Relaxed structures: I4/mmm SrO2(001) on R-3m NaYS2(10-14)

5 cells of SrO2(001) on 2 of NaYS2(10-14), with [2-10] along [1-210]; the film is strained by +1.2% and +0.3% in the plane and −0.1% along its normal. The learned potential PET-MAD placed the film on the substrate, for up to three pairs of terminations. DFT then relaxed up to 6 Å on each side of the interface, with the rest of the substrate held and the rest of the film rigid, and the same atoms of each slab alone.

The interface (14 Na, 60 O, 28 S, 30 Sr and 14 Y atoms), relaxed in r2SCAN+rVV10:
146
Lattice="7.9174 0 0 0 7.9919 0 0 0 51.2" pbc="T T F"
S 1.982 6.346 6.763
S 5.941 6.346 6.763
Na 0.003 4.247 6.884
Na 3.962 4.247 6.884
Y 0.002 0.126 7.047
Y 3.96 0.126 7.047
S 1.98 2.053 6.961
S 5.938 2.053 6.961
S 0 0.292 9.687
S 3.959 0.292 9.687
Y 1.979 2.21 9.692
Y 5.938 2.21 9.692
Na 1.978 6.169 9.681
Na 5.936 6.169 9.681
S 3.958 4.085 9.782
S 7.916 4.085 9.782
Na 0 0.148 12.524
Na 3.959 0.148 12.524
S 1.979 2.248 12.453
S 5.938 2.248 12.453
Y 0 4.144 12.524
Y 3.959 4.144 12.524
S 1.979 6.041 12.594
S 5.938 6.041 12.594
Na 1.979 2.109 15.336
Na 5.938 2.109 15.336
S 0 4.208 15.265
S 3.959 4.208 15.265
Y 1.979 6.105 15.336
Y 5.938 6.105 15.336
S 0 0.01 15.407
S 3.959 0.01 15.407
Y 0 0.074 18.148
Y 3.959 0.074 18.148
Na 0 4.07 18.148
Na 3.959 4.07 18.148
S 1.979 6.169 18.077
S 5.938 6.169 18.077
S 1.979 1.971 18.219
S 5.938 1.971 18.219
S 3.96 0.122 20.866
S 7.916 0.134 20.867
Y 1.991 2.021 20.979
Y 5.93 2.034 20.976
Na 1.956 6.002 20.994
Na 5.943 5.992 20.987
S 0.011 3.89 21.085
S 3.944 3.924 21.068
Na 7.888 7.839 23.588
Na 3.94 7.921 23.6
S 5.921 2.066 23.714
S 2.044 2.042 23.753
Y 0.003 3.908 23.817
Y 3.929 4.084 23.815
S 1.885 5.848 23.916
S 5.937 5.81 23.851
O 0.245 3.417 26.123
O 3.77 4.31 26.101
O 1.993 7.971 26.408
O 5.213 1.524 26.455
O 6.714 6.377 26.493
Sr 2.782 2.26 27.032
Sr 1.2 5.651 26.991
Sr 7.513 0.766 27.16
Sr 5.962 3.968 27.177
Sr 4.431 7.192 27.162
O 3.567 4.798 27.497
O 0.437 3.18 27.588
O 2.013 7.951 27.904
O 5.088 1.53 27.954
O 6.857 6.471 27.993
O 7.568 0.888 29.67
O 2.762 2.421 29.658
O 5.951 3.971 29.665
O 1.256 5.502 29.657
O 4.347 7.059 29.667
Sr 5.162 1.558 30.405
Sr 0.424 3.188 30.437
Sr 3.582 4.741 30.444
Sr 6.765 6.365 30.411
Sr 1.999 7.956 30.381
O 7.548 0.764 31.149
O 2.797 2.362 31.149
O 5.964 3.96 31.149
O 1.214 5.559 31.149
O 4.38 7.157 31.149
O 5.172 1.563 32.967
O 0.422 3.161 32.967
O 3.589 4.76 32.967
O 6.756 6.358 32.967
O 2.006 7.956 32.967
Sr 7.548 0.764 33.716
Sr 2.797 2.363 33.716
Sr 5.965 3.961 33.716
Sr 1.214 5.559 33.716
Sr 4.381 7.158 33.716
O 5.172 1.563 34.465
O 0.422 3.161 34.465
O 3.589 4.759 34.465
O 6.756 6.358 34.465
O 2.005 7.956 34.465
O 7.548 0.764 36.283
O 2.797 2.362 36.283
O 5.964 3.96 36.283
O 1.214 5.559 36.283
O 4.381 7.157 36.283
Sr 5.173 1.563 37.032
Sr 0.422 3.162 37.032
Sr 3.589 4.76 37.032
Sr 6.756 6.358 37.032
Sr 2.006 7.957 37.032
O 7.548 0.764 37.782
O 2.797 2.362 37.782
O 5.964 3.96 37.782
O 1.214 5.559 37.782
O 4.38 7.157 37.782
O 5.172 1.563 39.6
O 0.422 3.161 39.6
O 3.589 4.76 39.6
O 6.756 6.358 39.6
O 2.006 7.956 39.6
Sr 7.54 0.764 40.339
Sr 2.789 2.362 40.339
Sr 5.956 3.961 40.339
Sr 1.206 5.559 40.339
Sr 4.373 7.157 40.339
O 5.16 1.565 41.09
O 0.41 3.163 41.09
O 3.577 4.762 41.09
O 6.744 6.36 41.09
O 1.993 7.958 41.09
O 7.544 0.759 42.918
O 2.793 2.357 42.918
O 5.96 3.955 42.918
O 1.21 5.554 42.918
O 4.377 7.152 42.918
Sr 5.166 1.555 43.629
Sr 0.416 3.153 43.629
Sr 3.583 4.751 43.629
Sr 6.75 6.35 43.629
Sr 1.999 7.948 43.629
O 7.539 0.752 44.425
O 2.789 2.351 44.425
O 5.956 3.949 44.425
O 1.205 5.548 44.425
O 4.372 7.146 44.425

The strained slab of I4/mmm SrO2(001) alone (60 O and 30 Sr atoms), relaxed in r2SCAN+rVV10:
90
Lattice="7.9174 0 0 0 7.9919 0 0 0 32" pbc="T T F"
O 5.171 1.556 6.966
O 0.42 3.154 6.966
O 3.587 4.752 6.966
O 6.754 6.35 6.966
O 2.004 7.949 6.966
Sr 7.547 0.757 7.766
Sr 2.797 2.355 7.766
Sr 5.964 3.954 7.766
Sr 1.213 5.552 7.766
Sr 4.38 7.15 7.766
O 5.171 1.557 8.467
O 0.421 3.156 8.468
O 3.589 4.755 8.468
O 6.755 6.352 8.468
O 2.005 7.95 8.468
O 7.544 0.766 10.29
O 2.793 2.364 10.291
O 5.96 3.962 10.29
O 1.21 5.561 10.29
O 4.377 7.16 10.29
Sr 5.172 1.56 11.028
Sr 0.422 3.158 11.027
Sr 3.589 4.756 11.027
Sr 6.756 6.355 11.027
Sr 2.005 7.953 11.027
O 7.551 0.757 11.775
O 2.8 2.355 11.775
O 5.967 3.954 11.775
O 1.217 5.552 11.775
O 4.384 7.15 11.775
O 5.176 1.556 13.593
O 0.425 3.154 13.593
O 3.592 4.753 13.593
O 6.759 6.351 13.593
O 2.009 7.949 13.593
Sr 7.551 0.757 14.342
Sr 2.801 2.356 14.342
Sr 5.968 3.954 14.342
Sr 1.218 5.552 14.342
Sr 4.384 7.151 14.342
O 5.176 1.556 15.091
O 0.425 3.154 15.091
O 3.592 4.753 15.091
O 6.759 6.351 15.091
O 2.009 7.949 15.091
O 7.551 0.757 16.909
O 2.801 2.355 16.909
O 5.968 3.954 16.909
O 1.217 5.552 16.909
O 4.384 7.15 16.909
Sr 5.176 1.556 17.659
Sr 0.426 3.155 17.659
Sr 3.593 4.753 17.659
Sr 6.76 6.352 17.659
Sr 2.009 7.95 17.659
O 7.551 0.757 18.408
O 2.8 2.355 18.408
O 5.967 3.954 18.408
O 1.217 5.552 18.408
O 4.384 7.15 18.408
O 5.176 1.556 20.226
O 0.425 3.154 20.226
O 3.592 4.753 20.226
O 6.759 6.351 20.226
O 2.009 7.949 20.226
Sr 7.543 0.757 20.965
Sr 2.793 2.355 20.965
Sr 5.96 3.954 20.965
Sr 1.209 5.552 20.965
Sr 4.376 7.15 20.965
O 5.164 1.558 21.716
O 0.413 3.156 21.716
O 3.58 4.755 21.716
O 6.747 6.353 21.716
O 1.997 7.952 21.716
O 7.547 0.752 23.544
O 2.797 2.35 23.544
O 5.963 3.948 23.544
O 1.213 5.547 23.544
O 4.38 7.145 23.544
Sr 5.17 1.548 24.255
Sr 0.419 3.146 24.255
Sr 3.586 4.744 24.255
Sr 6.753 6.343 24.255
Sr 2.003 7.941 24.255
O 7.543 0.746 25.052
O 2.792 2.344 25.052
O 5.959 3.942 25.052
O 1.209 5.541 25.052
O 4.376 7.139 25.052
